Relaxed point defects in NdScCs2Te4 (Pmma)

Each is one defect in a periodic cell, named by the atoms that it adds and removes. Nearby atoms may have rearranged, and its site needn't be the most stable one. Unless it was free, the lattice is the bulk crystal's, which may come from another functional.

One Te vacancy (Cs16Nd8Sc8Te31, charge +2), loosely relaxed in r2SCAN:
63
Lattice="0 9.0151 -7.8248 0 -9.0151 -7.8248 -17.7861 0 0" pbc="T T T"
Nd -17.783 0 -15.615
Nd -8.891 0 -15.646
Cs -13.315 0 -13.016
Te -7.275 0 -12.909
Te -1.486 0 -12.817
Sc -0.211 -2.593 -11.948
Sc -0.214 2.587 -11.949
Sc -8.895 -2.26 -11.745
Sc -8.895 2.259 -11.744
Te -16.154 -4.503 -10.626
Te -10.506 -4.523 -10.555
Te -10.548 0 -10.553
Te -16.154 4.502 -10.626
Te -10.506 4.522 -10.556
Cs -4.466 0 -10.472
Cs -4.455 -4.488 -10.417
Cs -4.456 4.486 -10.416
Te -1.561 -2.182 -9.354
Te -1.562 2.181 -9.353
Te -7.199 -2.25 -9.277
Te -7.198 2.25 -9.278
Te -7.184 -6.752 -9.243
Te -1.683 -6.755 -9.247
Te -7.185 6.752 -9.241
Te -1.682 6.753 -9.247
Cs -13.28 -6.767 -9.138
Cs -13.187 -2.324 -9.092
Cs -13.187 2.323 -9.092
Cs -13.28 6.765 -9.138
Nd -17.745 -4.47 -7.899
Nd -17.744 4.468 -7.9
Nd -8.879 -4.508 -7.813
Nd -8.887 0 -7.824
Nd -8.879 4.507 -7.814
Nd -0.159 -0.001 -7.531
Cs -4.584 -2.216 -6.557
Cs -4.584 2.215 -6.557
Cs -4.5 -6.788 -6.5
Cs -4.499 6.787 -6.499
Te -10.602 -6.757 -6.389
Te -10.566 -2.251 -6.364
Te -16.074 -2.205 -6.416
Te -16.074 2.203 -6.416
Te -10.567 2.25 -6.364
Te -10.601 6.757 -6.389
Te -16.095 -6.728 -6.329
Te -16.095 6.727 -6.329
Cs -13.293 -4.474 -5.208
Te -1.731 -4.339 -5.202
Cs -13.298 0 -5.171
Te -1.731 4.337 -5.201
Cs -13.293 4.472 -5.208
Te -7.257 -4.514 -5.079
Te -7.27 0 -5.079
Te -7.256 4.513 -5.079
Te -1.71 -0.001 -4.975
Sc -8.874 -2.25 -3.89
Sc -8.875 2.249 -3.89
Sc -17.751 -2.216 -3.848
Sc -17.752 2.212 -3.85
Te -16.125 -0.001 -2.696
Te -10.511 -0.001 -2.724
Cs -4.515 0 -2.551

One Te vacancy (Cs16Nd8Sc8Te31, charge +1, atomic moments summing to 0.7 μB), relaxed in r2SCAN:
63
Lattice="0 9.0151 -7.8248 0 -9.0151 -7.8248 -17.7861 0 0" pbc="T T T"
Nd -17.773 -0.001 -15.632
Nd -8.893 0 -15.645
Cs -13.346 -0.001 -13.019
Te -7.277 -0.001 -12.908
Te -1.452 -0.001 -12.813
Sc -0.208 -2.621 -11.944
Sc -0.21 2.616 -11.944
Sc -8.896 -2.263 -11.743
Sc -8.896 2.261 -11.744
Te -16.127 -4.487 -10.598
Te -10.511 -4.525 -10.554
Te -16.127 4.485 -10.6
Te -10.511 4.524 -10.554
Te -10.552 0 -10.547
Cs -4.435 0 -10.484
Cs -4.426 -4.489 -10.421
Cs -4.427 4.488 -10.421
Te -7.197 -2.25 -9.277
Te -1.586 -2.185 -9.342
Te -7.197 2.249 -9.278
Te -1.587 2.184 -9.34
Te -7.18 -6.753 -9.239
Te -1.697 -6.756 -9.236
Te -7.179 6.753 -9.239
Te -1.697 6.754 -9.236
Cs -13.336 -6.766 -9.141
Cs -13.22 -2.331 -9.09
Cs -13.221 2.33 -9.09
Cs -13.336 6.764 -9.141
Nd -17.75 -4.469 -7.898
Nd -17.748 4.468 -7.899
Nd -8.879 -4.508 -7.812
Nd -8.887 0 -7.821
Nd -8.878 4.507 -7.812
Nd -0.169 -0.001 -7.527
Cs -4.541 -2.208 -6.562
Cs -4.541 2.207 -6.562
Cs -4.445 -6.792 -6.493
Cs -4.444 6.791 -6.492
Te -10.606 -6.757 -6.389
Te -10.571 -2.252 -6.362
Te -16.06 -2.204 -6.439
Te -16.06 2.202 -6.438
Te -10.571 2.251 -6.362
Te -10.606 6.756 -6.388
Te -16.084 -6.724 -6.345
Te -16.082 6.723 -6.344
Cs -13.319 -4.471 -5.208
Te -1.753 -4.334 -5.226
Cs -13.323 0 -5.162
Te -1.752 4.332 -5.226
Cs -13.319 4.47 -5.208
Te -7.252 -4.513 -5.076
Te -7.269 0 -5.076
Te -7.251 4.512 -5.076
Te -1.727 0 -4.99
Sc -17.759 -2.221 -3.856
Sc -8.875 -2.249 -3.886
Sc -17.76 2.219 -3.856
Sc -8.875 2.248 -3.886
Te -16.106 0 -2.685
Te -10.515 0 -2.722
Cs -4.494 -0.001 -2.549

One Nd vacancy (Cs16Nd7Sc8Te32, charge -3), relaxed in r2SCAN:
63
Lattice="0 9.0151 -7.8248 0 -9.0151 -7.8248 -17.7861 0 0" pbc="T T T"
Cs -13.437 0.001 -13.03
Te -7.248 0 -12.92
Te -1.593 -0.001 -12.851
Sc -17.776 -2.207 -11.811
Sc -17.779 2.204 -11.81
Sc -8.898 -2.252 -11.746
Sc -8.898 2.252 -11.746
Te -10.53 -4.524 -10.553
Te -10.54 0 -10.553
Te -10.529 4.524 -10.553
Te -16.145 -4.547 -10.548
Cs -4.367 -4.454 -10.484
Te -16.105 -0.001 -10.52
Te -16.144 4.547 -10.547
Cs -4.367 4.453 -10.485
Cs -4.341 0 -10.406
Te -1.738 -6.75 -9.355
Te -1.738 6.75 -9.355
Te -7.177 -6.762 -9.263
Te -7.195 -2.253 -9.26
Te -7.195 2.253 -9.26
Te -7.177 6.763 -9.262
Cs -13.444 -2.301 -9.152
Te -1.69 -2.282 -9.22
Cs -13.444 2.3 -9.154
Te -1.689 2.281 -9.22
Cs -13.564 -6.857 -9.082
Cs -13.562 6.857 -9.082
Nd 0 -4.662 -7.83
Nd -8.892 -4.517 -7.829
Nd -8.892 0 -7.827
Nd 0 -0.001 -7.832
Nd -8.893 4.517 -7.829
Nd 0 4.661 -7.83
Cs -4.221 -6.859 -6.578
Cs -4.221 6.859 -6.578
Cs -4.341 -2.299 -6.506
Cs -4.341 2.3 -6.508
Te -10.608 -6.762 -6.394
Te -16.095 -2.281 -6.44
Te -10.589 -2.253 -6.397
Te -16.096 2.279 -6.442
Te -10.59 2.254 -6.397
Te -10.608 6.763 -6.395
Te -16.047 -6.748 -6.304
Te -16.047 6.748 -6.306
Cs -13.444 0 -5.253
Cs -13.418 -4.454 -5.175
Cs -13.418 4.453 -5.174
Te -7.256 -4.522 -5.105
Te -1.642 -4.547 -5.112
Te -7.243 0 -5.102
Te -1.678 0 -5.14
Te -7.256 4.523 -5.105
Te -1.641 4.547 -5.113
Sc -8.886 -2.251 -3.911
Sc -0.008 2.202 -3.851
Sc -8.886 2.252 -3.912
Sc -0.006 -2.205 -3.849
Te -16.19 0 -2.81
Te -10.536 0.001 -2.734
Cs -4.347 0.001 -2.629
Nd -8.892 0.001 -0.002

One Nd vacancy (Cs16Nd7Sc8Te32, charge -2, atomic moments summing to 0.6 μB), relaxed in r2SCAN:
63
Lattice="0 9.0151 -7.8248 0 -9.0151 -7.8248 -17.7861 0 0" pbc="T T T"
Cs -13.414 0 -13.025
Te -7.251 0 -12.919
Te -1.612 0 -12.843
Sc -0.019 -2.199 -11.773
Sc -0.02 2.197 -11.773
Sc -8.899 -2.252 -11.746
Sc -8.899 2.252 -11.746
Te -16.146 -4.521 -10.564
Te -10.53 -4.525 -10.555
Te -10.537 0 -10.554
Te -16.146 4.52 -10.564
Te -10.53 4.525 -10.555
Cs -4.396 -4.469 -10.471
Te -16.118 -0.001 -10.523
Cs -4.396 4.469 -10.471
Cs -4.377 0 -10.4
Te -7.176 -6.764 -9.262
Te -1.707 -6.765 -9.348
Te -7.198 -2.257 -9.262
Te -7.198 2.256 -9.262
Te -7.176 6.765 -9.263
Te -1.708 6.764 -9.349
Cs -13.402 -2.288 -9.152
Te -1.699 -2.281 -9.22
Cs -13.403 2.288 -9.152
Te -1.698 2.28 -9.22
Cs -13.511 -6.834 -9.1
Cs -13.51 6.834 -9.1
Nd 0.001 -4.655 -7.831
Nd -8.893 -4.52 -7.829
Nd -8.891 0 -7.828
Nd 0.001 0 -7.83
Nd -8.892 4.52 -7.829
Nd 0.001 4.654 -7.83
Cs -4.274 -6.835 -6.559
Cs -4.275 6.835 -6.559
Cs -4.383 -2.288 -6.507
Cs -4.383 2.288 -6.508
Te -10.61 -6.763 -6.394
Te -16.086 -2.28 -6.44
Te -10.586 -2.256 -6.398
Te -16.086 2.28 -6.44
Te -10.586 2.256 -6.398
Te -10.61 6.763 -6.393
Te -16.079 -6.767 -6.312
Te -16.078 6.766 -6.312
Cs -13.407 0 -5.259
Cs -13.388 -4.469 -5.188
Cs -13.388 4.468 -5.188
Te -7.256 -4.525 -5.103
Te -1.638 -4.52 -5.097
Te -7.246 0 -5.101
Te -1.668 0 -5.138
Te -7.255 4.525 -5.103
Te -1.638 4.519 -5.097
Sc -8.886 -2.252 -3.912
Sc -17.765 -2.197 -3.886
Sc -17.766 2.196 -3.887
Sc -8.886 2.252 -3.912
Te -16.172 0 -2.816
Te -10.533 0 -2.736
Cs -4.372 0 -2.632
Nd -8.893 0 -0.002

One Sc vacancy (Cs16Nd8Sc7Te32, charge -3), relaxed in r2SCAN:
63
Lattice="0 9.0151 -7.8248 0 -9.0151 -7.8248 -17.7861 0 0" pbc="T T T"
Nd -17.769 0.027 -15.573
Te -1.756 -0.257 -13.037
Cs -13.462 0.022 -12.99
Te -7.241 0.003 -12.926
Sc -8.892 -2.227 -11.739
Sc 0.001 -2.22 -11.738
Sc -8.892 2.253 -11.739
Te -16.178 -4.537 -10.579
Te -10.502 -4.5 -10.563
Te -10.544 0.003 -10.551
Te -10.546 4.504 -10.555
Cs -4.324 0.021 -10.485
Cs -4.323 4.486 -10.486
Cs -4.366 -4.481 -10.447
Te -16.031 -0.254 -10.441
Te -16.03 4.769 -10.438
Cs -13.378 -6.761 -9.336
Te -7.164 -6.764 -9.259
Te -1.708 -2.272 -9.263
Te -7.193 -2.242 -9.269
Te -7.186 2.253 -9.251
Te -7.196 6.746 -9.27
Te -1.712 6.78 -9.265
Te -1.73 -6.763 -9.243
Cs -13.558 2.253 -9.223
Cs -13.412 -2.423 -9.051
Cs -13.414 6.934 -9.051
Te -1.907 2.253 -8.959
Nd -0.017 0.026 -7.904
Nd -0.018 4.481 -7.903
Nd -8.877 -9.01 -7.82
Nd -8.875 -4.515 -7.819
Nd -8.908 0.005 -7.832
Nd -8.911 4.501 -7.834
Nd -17.767 -4.534 -7.748
Te -15.879 -6.762 -6.691
Cs -4.373 -2.084 -6.6
Cs -4.372 6.59 -6.601
Te -10.6 -6.761 -6.401
Cs -4.227 -6.762 -6.428
Te -10.59 -2.269 -6.382
Te -16.074 -2.235 -6.387
Te -16.056 2.253 -6.409
Te -10.622 2.251 -6.394
Te -16.078 6.744 -6.387
Te -10.593 6.774 -6.384
Cs -4.409 2.251 -6.316
Cs -13.463 -4.53 -5.165
Te -1.754 -4.248 -5.212
Cs -13.421 -0.027 -5.203
Cs -13.42 4.534 -5.206
Te -7.24 -4.511 -5.097
Te -7.285 -0.007 -5.089
Te -1.608 0.029 -5.076
Te -7.283 4.514 -5.091
Te -1.608 4.478 -5.073
Sc -8.894 -2.281 -3.913
Sc 0 -2.285 -3.912
Sc -8.893 2.254 -3.914
Sc -0.001 2.253 -3.914
Te -16.179 0.031 -2.752
Te -10.503 -0.006 -2.738
Cs -4.366 -0.027 -2.623

One Sc vacancy (Cs16Nd8Sc7Te32, charge -2, atomic moments summing to 0.6 μB), relaxed in r2SCAN:
63
Lattice="0 9.0151 -7.8248 0 -9.0151 -7.8248 -17.7861 0 0" pbc="T T T"
Nd -17.749 0.033 -15.596
Nd -8.877 0.004 -15.644
Te -1.719 -0.267 -13.014
Cs -13.427 0.015 -12.998
Te -7.243 0.004 -12.925
Sc -8.893 -2.224 -11.739
Sc 0 -2.249 -11.738
Sc -8.893 2.252 -11.739
Te -16.16 -4.546 -10.578
Te -10.493 -4.499 -10.565
Te -10.543 0.004 -10.551
Te -10.544 4.502 -10.557
Te -16.068 -0.267 -10.462
Cs -4.358 0.016 -10.479
Cs -4.359 4.491 -10.478
Te -16.068 4.775 -10.462
Cs -4.404 -4.489 -10.444
Cs -13.323 -6.763 -9.32
Te -7.167 -6.764 -9.257
Te -7.195 -2.241 -9.269
Te -7.19 2.253 -9.251
Te -7.198 6.745 -9.271
Te -1.724 -6.762 -9.239
Te -1.718 -2.289 -9.245
Cs -13.516 2.253 -9.227
Te -1.722 6.799 -9.247
Cs -13.357 -2.403 -9.075
Cs -13.358 6.914 -9.074
Te -1.911 2.256 -8.967
Nd -0.037 0.032 -7.88
Nd -0.038 4.477 -7.88
Nd -17.748 -4.539 -7.771
Nd -8.874 -4.514 -7.818
Nd -8.909 0.004 -7.832
Nd -8.912 4.501 -7.834
Te -15.873 -6.76 -6.684
Cs -4.428 -2.103 -6.577
Cs -4.429 6.611 -6.578
Te -10.597 -6.762 -6.401
Cs -4.27 -6.763 -6.425
Te -10.588 -2.27 -6.382
Te -16.064 -2.216 -6.405
Te -16.061 2.253 -6.413
Te -10.618 2.251 -6.395
Te -16.068 6.726 -6.406
Te -10.591 6.775 -6.383
Cs -4.463 2.252 -6.332
Cs -13.427 -4.524 -5.174
Te -1.718 -4.241 -5.188
Cs -13.382 -0.02 -5.206
Cs -13.382 4.526 -5.207
Te -7.243 -4.514 -5.096
Te -7.292 -0.009 -5.085
Te -1.622 0.042 -5.073
Te -7.293 4.516 -5.088
Te -1.626 4.469 -5.074
Sc -8.893 -2.284 -3.914
Sc 0 -2.258 -3.913
Sc -8.893 2.253 -3.914
Sc 0.001 2.256 -3.914
Te -16.163 0.041 -2.753
Te -10.493 -0.009 -2.741
Cs -4.405 -0.02 -2.62

One interstitial Te atom (Cs16Nd8Sc8Te33, charge -2), relaxed in r2SCAN:
65
Lattice="0 9.0151 -7.8248 0 -9.0151 -7.8248 -17.7861 0 0" pbc="T T T"
Nd -8.348 0.012 -15.489
Te -5.238 0.057 -14.753
Cs -13.315 -0.004 -13.03
Te -1.504 -0.019 -12.902
Te -7.714 -0.011 -12.434
Sc -17.735 -2.233 -11.754
Sc -17.74 2.207 -11.754
Sc -9.105 -2.296 -11.651
Sc -9.093 2.288 -11.651
Cs -4.521 0.014 -10.876
Cs -4.476 -4.374 -10.665
Te -16.084 -4.51 -10.57
Cs -4.475 4.378 -10.636
Te -16.093 4.491 -10.573
Te -10.685 -4.555 -10.501
Te -16.095 -0.01 -10.519
Te -10.675 4.552 -10.507
Te -10.78 -0.001 -10.372
Te -1.635 -6.723 -9.355
Te -7.249 -6.598 -9.44
Te -7.237 6.611 -9.421
Te -1.639 6.71 -9.354
Te -1.718 -2.249 -9.261
Te -1.719 2.237 -9.264
Te -7.212 -2.265 -9.189
Te -7.218 2.264 -9.19
Cs -13.297 -6.839 -9.097
Cs -13.362 -2.289 -9.083
Cs -13.361 2.283 -9.087
Cs -13.299 6.828 -9.1
Nd -17.732 -4.498 -7.865
Nd -17.733 4.483 -7.864
Nd -8.961 -4.521 -7.828
Nd -17.78 -0.004 -7.83
Nd -8.955 -0.001 -7.817
Nd -8.961 4.527 -7.829
Cs -4.394 -5.719 -7.055
Cs -4.384 5.831 -6.984
Cs -4.507 -2.039 -6.476
Cs -4.505 2.093 -6.479
Te -16.071 -6.785 -6.429
Te -10.562 -6.831 -6.419
Te -10.666 -2.26 -6.396
Te -16.038 -2.243 -6.409
Te -16.033 2.231 -6.41
Te -10.669 2.26 -6.406
Te -16.068 6.77 -6.431
Te -10.563 6.836 -6.423
Cs -13.307 -4.582 -5.259
Cs -13.316 4.576 -5.256
Te -7.388 -4.519 -5.086
Te -1.519 -4.478 -5.096
Cs -13.286 -0.002 -5.115
Te -7.336 0.005 -5.087
Te -1.585 -0.004 -5.091
Te -7.392 4.523 -5.09
Te -1.517 4.459 -5.094
Sc -17.713 -2.253 -3.926
Sc -8.98 -2.241 -3.905
Sc -17.707 2.233 -3.924
Sc -8.992 2.243 -3.912
Te -16.103 -0.011 -2.711
Te -10.446 -0.001 -2.591
Cs -4.477 0.003 -2.621
Nd -0.063 -0.006 -0.022

One interstitial Te atom (Cs16Nd8Sc8Te33, charge -1, atomic moments summing to 0.6 μB), relaxed in r2SCAN:
65
Lattice="0 9.0151 -7.8248 0 -9.0151 -7.8248 -17.7861 0 0" pbc="T T T"
Nd -8.547 0.006 -15.533
Te -5.537 0.039 -14.474
Cs -13.314 -0.003 -13.021
Te -1.551 -0.009 -12.931
Te -7.744 -0.002 -12.453
Sc -17.752 -2.225 -11.767
Sc -17.754 2.211 -11.764
Sc -9.07 -2.409 -11.667
Sc -9.067 2.408 -11.663
Cs -4.501 0.005 -10.757
Te -16.095 -4.496 -10.577
Cs -4.452 -4.415 -10.644
Cs -4.453 4.417 -10.63
Te -16.097 4.488 -10.58
Te -10.662 -4.576 -10.522
Te -16.12 -0.007 -10.535
Te -10.655 0 -10.468
Te -10.66 4.577 -10.522
Te -7.259 -6.637 -9.411
Te -7.252 6.644 -9.4
Te -1.63 -6.738 -9.348
Te -1.72 -2.255 -9.269
Te -1.72 2.247 -9.269
Te -1.631 6.728 -9.35
Te -7.192 -2.292 -9.213
Te -7.195 2.292 -9.215
Cs -13.329 -6.821 -9.102
Cs -13.337 -2.245 -9.13
Cs -13.337 2.24 -9.132
Cs -13.33 6.815 -9.103
Nd -17.726 -4.493 -7.869
Nd -17.725 4.484 -7.87
Nd -8.952 -4.511 -7.83
Nd -8.911 0 -7.834
Nd -0.009 -0.004 -7.832
Nd -8.952 4.515 -7.83
Cs -4.341 -5.802 -7.017
Cs -4.329 5.875 -6.975
Cs -4.467 -2.073 -6.484
Cs -4.467 2.099 -6.49
Te -16.066 -6.775 -6.42
Te -10.586 -6.788 -6.407
Te -16.038 -2.234 -6.423
Te -10.639 -2.236 -6.414
Te -16.038 2.225 -6.422
Te -10.643 2.237 -6.418
Te -16.063 6.764 -6.421
Te -10.587 6.793 -6.411
Cs -13.328 -4.537 -5.26
Cs -13.327 4.534 -5.261
Te -7.363 -4.502 -5.095
Te -1.52 -4.471 -5.101
Cs -13.294 -0.001 -5.141
Te -7.299 0.003 -5.088
Te -1.596 -0.001 -5.074
Te -7.362 4.506 -5.098
Te -1.518 4.459 -5.101
Sc -17.709 -2.249 -3.938
Sc -8.965 -2.216 -3.916
Sc -17.706 2.238 -3.934
Sc -8.969 2.218 -3.921
Te -16.106 -0.007 -2.728
Te -10.481 0 -2.631
Cs -4.475 0.001 -2.485
Nd -0.022 -0.005 -0.018

One interstitial Cs atom (Cs17Nd8Sc8Te32, charge +1), relaxed in r2SCAN:
65
Lattice="0 9.0151 -7.8248 0 -9.0151 -7.8248 -17.7861 0 0" pbc="T T T"
Nd -17.776 0.001 -15.635
Nd -8.938 0.001 -15.646
Cs -13.358 0.002 -13.084
Te -7.225 0.001 -12.94
Te -1.708 0.002 -12.936
Sc -8.918 -2.281 -11.761
Sc -8.915 2.284 -11.758
Sc -0.024 -2.276 -11.745
Sc -0.024 2.278 -11.744
Te -10.553 -4.513 -10.564
Te -16.176 0.002 -10.63
Te -10.544 0.002 -10.641
Te -10.549 4.515 -10.567
Te -16.175 -4.51 -10.547
Te -16.173 4.513 -10.546
Cs -4.465 -4.586 -10.351
Cs -4.47 0.001 -10.416
Cs -4.464 4.59 -10.345
Te -7.176 -6.805 -9.256
Te -7.206 -2.26 -9.306
Te -1.724 -2.256 -9.289
Te -7.204 2.262 -9.304
Te -1.726 2.258 -9.29
Te -7.173 6.802 -9.256
Te -1.759 -6.811 -9.245
Cs -13.357 -2.24 -9.174
Cs -13.359 2.244 -9.173
Te -1.76 6.812 -9.245
Cs -13.36 -6.734 -9.125
Cs -13.361 6.737 -9.125
Nd -8.904 -4.509 -7.853
Nd -17.741 0.002 -7.897
Nd -8.974 0.001 -7.916
Cs -4.461 -9.01 -7.822
Nd -0.033 -4.515 -7.836
Nd -8.905 4.511 -7.849
Nd -0.032 4.516 -7.838
Cs -4.465 -2.215 -6.636
Cs -4.465 2.215 -6.63
Te -16.118 -6.746 -6.384
Te -10.6 -6.741 -6.399
Te -16.085 -2.264 -6.422
Te -10.638 -2.259 -6.435
Te -16.083 2.268 -6.421
Te -10.641 2.258 -6.436
Te -16.12 6.747 -6.385
Te -10.603 6.748 -6.401
Cs -4.464 -6.27 -5.866
Cs -4.469 6.268 -5.873
Cs -13.357 -4.51 -5.199
Cs -13.36 0.003 -5.22
Te -7.403 0.001 -5.2
Te -1.533 0.001 -5.187
Cs -13.355 4.511 -5.201
Te -7.341 -4.382 -5.065
Te -1.591 -4.386 -5.051
Te -7.341 4.386 -5.064
Te -1.588 4.39 -5.055
Sc -17.737 -2.213 -3.913
Sc -8.978 -2.21 -3.93
Sc -17.738 2.215 -3.915
Sc -8.981 2.213 -3.93
Cs -4.473 -0.009 -3.329
Te -16.127 0.001 -2.701
Te -10.591 0.003 -2.712

One interstitial Nd atom (Cs16Nd9Sc8Te32, charge +3), relaxed in r2SCAN:
65
Lattice="0 9.0151 -7.8248 0 -9.0151 -7.8248 -17.7861 0 0" pbc="T T T"
Cs -12.821 -0.004 -13.005
Nd -16.169 0.007 -12.885
Te -7.262 -0.003 -12.948
Te -1.348 0.006 -12.871
Sc -8.844 -2.268 -11.743
Sc -8.844 2.262 -11.742
Sc -0.193 -2.682 -11.611
Sc -0.211 2.695 -11.621
Te -10.471 -4.503 -10.571
Cs -4.526 -0.001 -10.572
Te -10.472 4.495 -10.57
Te -16.174 -4.579 -10.546
Cs -4.566 -4.505 -10.452
Te -10.444 -0.003 -10.508
Te -16.178 4.572 -10.548
Cs -4.566 4.503 -10.449
Te -15.861 -0.03 -10.047
Te -7.175 -6.758 -9.261
Te -1.766 -6.713 -9.28
Te -7.153 -2.227 -9.279
Te -1.771 -2.197 -9.288
Te -7.152 2.223 -9.278
Te -1.769 2.198 -9.29
Te -1.765 6.713 -9.278
Te -7.175 6.752 -9.26
Cs -13.156 -6.768 -9.203
Cs -13.159 6.761 -9.201
Cs -13.144 2.357 -9.051
Cs -13.135 -2.377 -9.044
Nd -0.105 -4.396 -7.876
Nd -0.102 4.397 -7.873
Nd -8.839 -4.474 -7.844
Nd -8.846 -0.002 -7.778
Nd -8.841 4.469 -7.844
Nd -0.08 -0.001 -7.64
Te -16.019 -6.538 -6.575
Te -16.021 6.547 -6.568
Cs -4.563 -6.771 -6.52
Cs -4.602 -2.211 -6.52
Cs -4.598 2.212 -6.518
Cs -4.563 6.767 -6.519
Te -10.541 -6.711 -6.416
Te -16.14 -2.269 -6.358
Te -10.549 -2.257 -6.365
Te -16.137 2.267 -6.362
Te -10.554 2.253 -6.368
Te -10.541 6.708 -6.416
Cs -13.26 -0.002 -5.276
Cs -13.224 -4.451 -5.163
Cs -13.225 4.451 -5.164
Te -7.237 -4.51 -5.098
Te -1.748 -4.408 -5.139
Te -7.245 -0.002 -5.054
Te -1.737 4.418 -5.134
Te -7.237 4.505 -5.099
Te -1.718 0 -5.024
Sc -8.858 -2.263 -3.906
Sc -0.031 -2.208 -3.941
Sc -0.03 2.21 -3.942
Sc -8.858 2.256 -3.909
Te -16.112 -0.001 -2.806
Te -10.5 -0.004 -2.761
Cs -4.557 -0.002 -2.594
Nd -0.136 0.001 -0.371
Nd -8.87 -0.002 -0.036

One interstitial Nd atom (Cs16Nd9Sc8Te32, charge +2, atomic moments summing to 0.6 μB), loosely relaxed in r2SCAN:
65
Lattice="0 9.0151 -7.8248 0 -9.0151 -7.8248 -17.7861 0 0" pbc="T T T"
Cs -12.911 -0.01 -13
Te -7.261 -0.003 -12.951
Te -1.463 -0.003 -12.866
Nd -16.242 0.06 -12.565
Sc -0.276 -2.7 -11.762
Sc -0.303 2.716 -11.794
Sc -8.847 -2.268 -11.75
Sc -8.849 2.258 -11.745
Te -16.208 -4.572 -10.588
Te -10.451 -4.538 -10.583
Cs -4.505 0.005 -10.55
Te -10.462 4.518 -10.577
Te -16.205 4.558 -10.591
Te -10.465 -0.008 -10.514
Cs -4.534 -4.506 -10.448
Cs -4.53 4.507 -10.442
Te -15.482 -0.091 -9.797
Te -7.154 -6.771 -9.258
Te -1.76 -6.731 -9.272
Te -7.157 -2.231 -9.289
Te -1.742 -2.189 -9.317
Te -7.156 2.226 -9.284
Te -1.732 2.203 -9.308
Te -1.754 6.734 -9.27
Te -7.158 6.765 -9.254
Cs -13.235 -6.783 -9.195
Cs -13.24 6.764 -9.189
Cs -13.088 -2.576 -8.969
Cs -13.124 2.5 -9.001
Nd -0.087 -4.402 -7.911
Nd -0.071 4.416 -7.912
Nd -8.825 -4.49 -7.838
Nd -8.859 -0.002 -7.791
Nd -8.832 4.481 -7.841
Nd -17.784 0.003 -7.736
Cs -4.576 -2.17 -6.573
Cs -4.566 2.181 -6.567
Cs -4.518 -6.778 -6.514
Te -16.082 -6.59 -6.516
Te -16.1 6.646 -6.462
Cs -4.516 6.779 -6.511
Te -10.56 -6.716 -6.419
Te -16.13 2.296 -6.356
Te -10.542 2.257 -6.355
Te -10.557 6.713 -6.421
Te -16.14 -2.292 -6.344
Te -10.531 -2.265 -6.347
Cs -13.303 -0.004 -5.324
Cs -13.26 -4.472 -5.152
Te -1.82 -4.307 -5.23
Te -1.79 4.333 -5.205
Cs -13.263 4.48 -5.154
Te -7.217 -4.512 -5.095
Te -7.239 -0.003 -5.066
Te -1.682 0.005 -5.091
Te -7.217 4.504 -5.104
Sc -0.042 -2.203 -3.955
Sc -0.035 2.204 -3.954
Sc -8.846 -2.255 -3.9
Sc -8.846 2.243 -3.908
Te -16.126 -0.004 -2.785
Te -10.522 -0.007 -2.763
Cs -4.509 -0.003 -2.634
Nd -0.113 0.006 -0.279
Nd -8.88 -0.001 -0.039

One interstitial Sc atom (Cs16Nd8Sc9Te32, charge +3), relaxed in r2SCAN:
65
Lattice="0 9.0151 -7.8248 0 -9.0151 -7.8248 -17.7861 0 0" pbc="T T T"
Cs -12.979 -0.003 -13.009
Sc -16.52 0 -12.936
Te -7.242 -0.002 -12.935
Te -1.446 0.002 -12.885
Sc -8.847 -2.262 -11.742
Sc -8.848 2.256 -11.741
Sc -0.127 -2.643 -11.574
Sc -0.131 2.643 -11.575
Te -10.48 -4.504 -10.571
Te -10.479 4.499 -10.57
Te -16.129 -4.587 -10.52
Cs -4.553 -4.492 -10.459
Te -10.461 -0.004 -10.535
Cs -4.518 -0.002 -10.516
Cs -4.555 4.488 -10.461
Te -16.131 4.585 -10.519
Te -16.004 -0.006 -10.328
Te -7.169 -6.759 -9.268
Te -1.751 -6.702 -9.301
Te -7.156 -2.236 -9.271
Te -7.156 2.231 -9.272
Te -1.752 6.701 -9.301
Te -7.169 6.756 -9.268
Cs -13.15 -6.776 -9.168
Te -1.728 -2.228 -9.248
Te -1.728 2.226 -9.248
Cs -13.15 6.772 -9.167
Cs -13.15 -2.305 -9.097
Cs -13.152 2.3 -9.099
Nd -8.852 -4.489 -7.84
Nd -0.055 -4.447 -7.843
Nd -8.859 -0.002 -7.801
Nd -0.057 4.445 -7.841
Nd -8.85 4.485 -7.84
Nd -0.032 -0.001 -7.669
Cs -4.566 -6.76 -6.527
Cs -4.588 -2.228 -6.507
Cs -4.586 2.225 -6.507
Cs -4.566 6.757 -6.527
Te -16.051 -6.707 -6.435
Te -10.546 -6.737 -6.402
Te -16.088 -2.276 -6.386
Te -10.562 -2.26 -6.377
Te -16.088 2.275 -6.387
Te -10.562 2.258 -6.378
Te -16.053 6.707 -6.435
Te -10.544 6.733 -6.402
Cs -13.218 -4.49 -5.177
Cs -13.233 -0.001 -5.25
Cs -13.218 4.488 -5.18
Te -7.241 -4.51 -5.1
Te -1.69 -4.444 -5.115
Te -7.249 -0.001 -5.078
Te -1.669 -0.001 -5.052
Te -1.689 4.444 -5.112
Te -7.24 4.505 -5.098
Sc 0.001 -2.224 -3.955
Sc 0.001 2.222 -3.954
Sc -8.86 -2.259 -3.915
Sc -8.86 2.255 -3.915
Te -16.094 -0.001 -2.81
Te -10.491 -0.002 -2.755
Cs -4.544 -0.001 -2.625
Nd -0.139 -0.002 -0.394
Nd -8.863 -0.002 -0.023
